Relaxed surfaces of SrLaNi2As2 (P63/mmc)

Miller indices refer to the conventional cell with roughly a = 4.1 Å, c = 17.3 Å. A slab's termination, or an adsorbate's site, needn't be the most stable one. Unless it was free, the lattice is the bulk crystal's, which may come from another functional.

A (0001) slab (8 As, 4 La, 8 Ni and 4 Sr atoms), relaxed in RPBE:
24
Lattice="4.1768 0 0 0 7.2344 0 0 0 33.1567" pbc="T T F"
Sr 0 7.17 8.167
As 2.088 1.233 10.054
Ni 0 2.424 10.089
As 0 4.809 10.135
Ni 2.088 6.017 10.074
La 0 0.015 12.195
La 2.088 3.614 12.169
Ni 2.088 1.213 14.26
As 0 2.42 14.31
Ni 0 4.832 14.267
As 2.088 6.035 14.302
Sr 0 0.008 16.579
Sr 2.088 3.625 16.578
As 2.088 6.037 18.846
Ni 2.088 1.214 18.89
As 0 2.418 18.855
Ni 0 4.83 18.897
La 2.088 3.632 20.961
La 0 7.231 20.987
As 2.088 1.192 23.021
Ni 0 2.4 23.082
As 0 4.85 23.103
Ni 2.088 6.042 23.067
Sr 2.088 3.553 24.99

A (0001) slab with H added as an adsorbate (16 As, 1 H, 8 La, 16 Ni and 8 Sr atoms), relaxed in RPBE with the first 38 atoms held:
49
Lattice="4.1768 7.2344 0 -4.1768 7.2344 0 0 0 33.1567" pbc="T T F"
Sr 0 7.17 6.917
Sr 0 14.404 6.917
Ni 0 2.424 8.839
Ni -2.088 6.017 8.824
Ni 2.088 6.017 8.824
As -2.088 8.467 8.804
As 2.088 8.467 8.804
Ni 0 9.659 8.839
As 0 4.809 8.885
As 0 12.043 8.885
La 0 0.015 10.945
La 0 7.25 10.945
La -2.088 10.849 10.919
La 2.088 10.849 10.919
Ni 0 4.832 13.017
Ni -2.088 8.447 13.01
Ni 2.088 8.447 13.01
Ni 0 12.066 13.017
As 0 2.42 13.06
As -2.088 6.035 13.052
As 2.088 6.035 13.052
As 0 9.654 13.06
Sr 0 0.008 15.329
Sr -2.088 3.625 15.328
Sr 2.088 3.625 15.328
Sr 0 7.242 15.329
As 0 2.418 17.605
Ni 0 4.83 17.647
As -2.088 6.037 17.596
As 2.088 6.037 17.596
Ni -2.088 8.449 17.64
Ni 2.088 8.449 17.64
As 0 9.652 17.605
Ni 0 12.065 17.647
La -2.088 3.632 19.711
La 2.088 3.632 19.711
La 0 7.231 19.737
La 0 14.466 19.737
Ni 0 2.39 21.721
As 0 4.845 21.741
Ni -2.106 6.045 21.827
Ni 2.105 6.045 21.827
As -2.086 8.44 21.774
As 2.085 8.44 21.774
Ni 0 9.63 21.884
As 0 12.055 21.935
Sr -1.909 3.567 23.869
Sr 1.907 3.567 23.869
H -0.001 3.526 25.322

A (0001) slab with H added as an adsorbate (16 As, 1 H, 8 La, 16 Ni and 8 Sr atoms), relaxed in RPBE with the first 38 atoms held:
49
Lattice="4.1768 7.2344 0 -4.1768 7.2344 0 0 0 33.1567" pbc="T T F"
Sr 0 7.17 6.917
Sr 0 14.404 6.917
Ni 0 2.424 8.839
Ni -2.088 6.017 8.824
Ni 2.088 6.017 8.824
As -2.088 8.467 8.804
As 2.088 8.467 8.804
Ni 0 9.659 8.839
As 0 4.809 8.885
As 0 12.043 8.885
La 0 0.015 10.945
La 0 7.25 10.945
La -2.088 10.849 10.919
La 2.088 10.849 10.919
Ni 0 4.832 13.017
Ni -2.088 8.447 13.01
Ni 2.088 8.447 13.01
Ni 0 12.066 13.017
As 0 2.42 13.06
As -2.088 6.035 13.052
As 2.088 6.035 13.052
As 0 9.654 13.06
Sr 0 0.008 15.329
Sr -2.088 3.625 15.328
Sr 2.088 3.625 15.328
Sr 0 7.242 15.329
As 0 2.418 17.605
Ni 0 4.83 17.647
As -2.088 6.037 17.596
As 2.088 6.037 17.596
Ni -2.088 8.449 17.64
Ni 2.088 8.449 17.64
As 0 9.652 17.605
Ni 0 12.065 17.647
La -2.088 3.632 19.711
La 2.088 3.632 19.711
La 0 7.231 19.737
La 0 14.466 19.737
As -2.057 8.43 21.726
As 2.057 8.43 21.726
As 0 4.847 21.798
Ni -2.089 6.051 21.843
Ni 2.089 6.051 21.843
Ni 0 9.641 21.858
As 0 12.08 21.855
Ni 0 2.299 22.165
H 0 2.36 23.84
Sr -2.099 10.809 23.771
Sr 2.099 10.809 23.771

A (0001) slab with N added as an adsorbate (16 As, 8 La, 1 N, 16 Ni and 8 Sr atoms), relaxed in RPBE with the first 38 atoms held:
49
Lattice="4.1768 7.2344 0 -4.1768 7.2344 0 0 0 33.1567" pbc="T T F"
Sr 0 7.17 6.917
Sr 0 14.404 6.917
Ni 0 2.424 8.839
Ni -2.088 6.017 8.824
Ni 2.088 6.017 8.824
As -2.088 8.467 8.804
As 2.088 8.467 8.804
Ni 0 9.659 8.839
As 0 4.809 8.885
As 0 12.043 8.885
La 0 0.015 10.945
La 0 7.25 10.945
La -2.088 10.849 10.919
La 2.088 10.849 10.919
Ni 0 4.832 13.017
Ni -2.088 8.447 13.01
Ni 2.088 8.447 13.01
Ni 0 12.066 13.017
As 0 2.42 13.06
As -2.088 6.035 13.052
As 2.088 6.035 13.052
As 0 9.654 13.06
Sr 0 0.008 15.329
Sr -2.088 3.625 15.328
Sr 2.088 3.625 15.328
Sr 0 7.242 15.329
As 0 2.418 17.605
Ni 0 4.83 17.647
As -2.088 6.037 17.596
As 2.088 6.037 17.596
Ni -2.088 8.449 17.64
Ni 2.088 8.449 17.64
As 0 9.652 17.605
Ni 0 12.065 17.647
La -2.088 3.632 19.711
La 2.088 3.632 19.711
La 0 7.231 19.737
La 0 14.466 19.737
Ni 0 9.599 21.733
Ni -2.09 6.04 21.806
Ni 2.09 6.04 21.806
As -2.099 8.42 21.787
As 2.099 8.42 21.787
As 0 12.076 21.804
Ni 0 2.384 21.981
As 0 4.937 21.959
N 0 3.71 23.423
Sr -1.916 10.734 23.897
Sr 1.916 10.734 23.897

A (0001) slab with N added as an adsorbate (16 As, 8 La, 1 N, 16 Ni and 8 Sr atoms), relaxed in RPBE with the first 38 atoms held:
49
Lattice="4.1768 7.2344 0 -4.1768 7.2344 0 0 0 33.1567" pbc="T T F"
Sr 0 7.17 6.917
Sr 0 14.404 6.917
Ni 0 2.424 8.839
Ni -2.088 6.017 8.824
Ni 2.088 6.017 8.824
As -2.088 8.467 8.804
As 2.088 8.467 8.804
Ni 0 9.659 8.839
As 0 4.809 8.885
As 0 12.043 8.885
La 0 0.015 10.945
La 0 7.25 10.945
La -2.088 10.849 10.919
La 2.088 10.849 10.919
Ni 0 4.832 13.017
Ni -2.088 8.447 13.01
Ni 2.088 8.447 13.01
Ni 0 12.066 13.017
As 0 2.42 13.06
As -2.088 6.035 13.052
As 2.088 6.035 13.052
As 0 9.654 13.06
Sr 0 0.008 15.329
Sr -2.088 3.625 15.328
Sr 2.088 3.625 15.328
Sr 0 7.242 15.329
As 0 2.418 17.605
Ni 0 4.83 17.647
As -2.088 6.037 17.596
As 2.088 6.037 17.596
Ni -2.088 8.449 17.64
Ni 2.088 8.449 17.64
As 0 9.652 17.605
Ni 0 12.065 17.647
La -2.088 3.632 19.711
La 2.088 3.632 19.711
La 0 7.231 19.737
La 0 14.466 19.737
As 0.001 11.886 21.64
As -0.161 4.912 21.732
As -2.049 8.555 21.813
Ni 0.064 2.567 21.868
Ni -2.203 6.148 22.041
As 2.203 8.491 21.999
Ni 0.05 9.568 21.978
Ni 0.122 0.3 22.728
N 0.475 13.012 23.294
Sr 2.102 5.693 23.513
Sr 1.976 11.015 23.843
